Relaxed structures from a DFT study of a free-standing (-111) film of 5 cation layers cut from monoclinic (P21/c) ZrO2; with 2 H2O taken up on each face per 44 Å² cell

They can include metastable forms, forms that only their symmetry keeps from distorting, and reference structures, such as a clean host or a free molecule. Many lattices were held, and may come from another functional. Learned potentials proposed many of the starting structures, and made any amorphous part.

A film (8 H, 44 O and 20 Zr atoms), relaxed in r2SCAN+rVV10:
72
Lattice="6.7597 0 0 3.2553 6.5656 0 0 0 31.8" pbc="T T F"
H 1.551 0.86 6.986
H 5.016 0.224 7.134
H 3.813 1.228 7.188
O 4.82 1.168 7.227
O 2.212 1.291 7.535
H 8.478 3.472 7.775
O 8.526 4.34 8.21
O 5.564 3.631 8.782
O 0.156 0.083 8.928
Zr 3.637 4.526 9.324
Zr 5.404 1.587 9.426
O 3.433 2.483 9.489
Zr 2.064 0.916 9.599
O 7.273 6.532 9.558
Zr 7.068 4.538 9.899
O 7.368 2.339 10.212
O 5.147 5.482 10.482
O 9.063 4.677 10.809
O 5.197 1.84 11.467
O 2.35 1.157 11.862
O 6.887 4.29 12.037
Zr 7.136 2.061 12.37
O 0.178 0.03 12.594
Zr 5.385 5.711 12.658
Zr 8.872 5.025 12.829
O 4.075 4.116 12.875
Zr 3.876 2.09 13.052
O 7.367 6.437 13.409
O 1.882 3.018 13.594
O 5.828 2.246 13.957
O 5.185 6.06 14.669
O 9.13 5.282 15.04
O 3.643 1.864 15.211
Zr 7.141 6.211 15.558
O 6.943 4.176 15.723
Zr 2.139 3.268 15.827
Zr 5.627 2.609 15.972
O 7.581 1.701 16.077
Zr 3.876 6.232 16.242
O 4.121 4.013 16.589
O 5.393 0.595 16.76
O 5.832 6.383 17.131
O 1.935 3.633 17.841
O 5.881 2.86 18.205
O 3.65 6.007 18.391
Zr 3.888 3.788 18.747
O 3.687 1.763 18.924
Zr 5.65 0.853 18.97
Zr 2.377 0.169 19.142
O 7.585 5.85 19.206
Zr 7.387 3.819 19.429
O 0.875 1.589 19.763
O 5.412 4.722 19.937
O 2.564 4.039 20.333
O 5.458 1.203 20.991
O 2.614 0.398 21.318
O 7.152 3.541 21.587
Zr 0.692 1.343 21.901
Zr 5.696 4.963 22.202
O 3.743 5.914 22.242
O 4.327 3.397 22.309
Zr 2.356 4.292 22.373
Zr 4.124 1.353 22.475
O 7.604 5.796 22.872
O 2.196 2.249 23.017
O 5.994 1.541 23.589
H 6.041 2.41 24.024
O 5.549 4.584 24.265
H 3.947 4.649 24.613
O 2.94 4.71 24.572
H 9.505 5.654 24.666
H 6.21 5.015 24.814

A film (8 H, 44 O and 20 Zr atoms), relaxed in r2SCAN+rVV10:
72
Lattice="6.7597 0 0 3.2553 6.5656 0 0 0 31.9" pbc="T T F"
H 1.538 0.881 7.017
H 4.999 0.233 7.158
H 3.801 1.241 7.217
O 4.808 1.177 7.255
O 2.199 1.31 7.568
H 8.473 3.463 7.812
O 8.518 4.335 8.244
O 5.554 3.629 8.815
O 0.148 0.083 8.958
Zr 3.627 4.526 9.358
Zr 5.394 1.587 9.456
O 3.424 2.483 9.531
Zr 2.056 0.915 9.63
O 7.261 6.53 9.578
Zr 7.058 4.538 9.93
O 7.359 2.338 10.245
O 5.138 5.481 10.515
O 9.051 4.685 10.841
O 5.19 1.825 11.497
O 2.341 1.15 11.894
O 6.877 4.286 12.068
Zr 7.128 2.057 12.397
O 0.171 0.027 12.638
Zr 5.375 5.705 12.697
O 4.064 4.109 12.899
Zr 8.863 5.022 12.863
Zr 3.866 2.084 13.08
O 7.358 6.43 13.447
O 1.873 3.014 13.622
O 5.818 2.251 13.982
O 5.179 6.041 14.711
O 9.121 5.273 15.076
O 3.636 1.854 15.238
Zr 7.131 6.201 15.599
O 6.937 4.167 15.775
Zr 2.132 3.258 15.852
Zr 5.623 2.587 15.994
O 7.571 1.688 16.084
Zr 3.863 6.228 16.285
O 4.124 4.001 16.611
O 5.384 0.587 16.798
O 5.822 6.389 17.178
O 1.942 3.593 17.865
O 5.875 2.84 18.239
O 3.637 5.987 18.425
Zr 3.905 3.77 18.743
O 3.696 1.746 18.984
Zr 5.638 0.832 19.056
Zr 2.376 0.157 19.19
O 7.58 5.82 19.244
Zr 7.363 3.79 19.436
O 0.878 1.561 19.788
O 5.393 4.718 19.97
O 2.581 4.015 20.323
O 5.469 1.155 21.076
O 2.626 0.406 21.415
O 7.133 3.503 21.544
Zr 0.691 1.328 21.941
Zr 5.746 4.945 22.248
Zr 2.386 4.295 22.272
O 3.779 5.871 22.348
O 4.37 3.383 22.487
Zr 4.124 1.334 22.652
O 7.708 5.707 22.772
O 2.153 2.344 23.046
O 6.092 1.534 23.616
H 6.188 2.333 24.149
O 5.777 4.938 24.348
O 3.438 0.736 24.742
H 6.391 6.323 24.729
H 4.951 4.722 24.789
H 2.635 1.255 24.883

A film (8 H, 44 O and 20 Zr atoms), relaxed in r2SCAN+rVV10:
72
Lattice="6.7597 0 0 3.2553 6.5656 0 0 0 32.1" pbc="T T F"
H 1.56 0.833 7.005
H 5.024 0.207 7.155
H 3.818 1.207 7.204
O 4.826 1.15 7.244
O 2.221 1.265 7.552
H 1.719 3.467 7.792
O 8.529 4.333 8.231
O 5.568 3.62 8.801
O 0.16 0.07 8.947
Zr 3.64 4.514 9.346
Zr 5.409 1.575 9.441
O 3.436 2.47 9.505
Zr 2.07 0.902 9.617
O 7.278 6.519 9.579
Zr 7.07 4.526 9.921
O 7.373 2.327 10.229
O 5.15 5.469 10.504
O 9.066 4.662 10.832
O 5.201 1.829 11.482
O 2.354 1.144 11.881
O 6.888 4.277 12.058
Zr 7.141 2.049 12.383
O 0.181 0.017 12.61
Zr 5.386 5.698 12.687
O 4.078 4.104 12.903
Zr 8.873 5.015 12.852
Zr 3.879 2.076 13.067
O 7.369 6.424 13.431
O 1.885 3.006 13.61
O 5.832 2.228 13.971
O 5.187 6.058 14.697
O 9.132 5.275 15.061
O 3.647 1.849 15.228
Zr 7.143 6.2 15.586
O 6.944 4.162 15.735
Zr 2.141 3.257 15.837
Zr 5.633 2.586 15.98
O 7.586 1.689 16.095
Zr 3.872 6.226 16.275
O 4.133 4.002 16.589
O 5.395 0.584 16.788
O 5.836 6.357 17.169
O 1.946 3.631 17.844
O 5.884 2.853 18.221
O 3.646 5.992 18.418
Zr 3.915 3.779 18.722
O 3.7 1.746 18.921
Zr 5.642 0.843 19.046
Zr 2.385 0.165 19.175
O 7.6 5.831 19.267
Zr 7.371 3.796 19.422
O 0.885 1.575 19.763
O 5.404 4.724 19.959
O 2.596 3.963 20.309
O 5.457 1.244 21.059
O 2.658 0.431 21.379
O 7.142 3.527 21.542
Zr 0.712 1.349 21.907
Zr 2.394 4.304 22.249
Zr 5.752 4.998 22.22
O 3.751 5.889 22.173
Zr 4.128 1.386 22.644
O 4.406 3.441 22.574
O 7.723 5.711 22.781
O 2.186 2.337 22.997
O 6.144 1.491 23.613
H 6.277 2.26 24.178
O 5.578 5.487 24.264
H 4.686 5.492 24.619
H 3.146 0.069 24.737
O 3.781 0.887 24.822
H 4.63 0.519 25.095
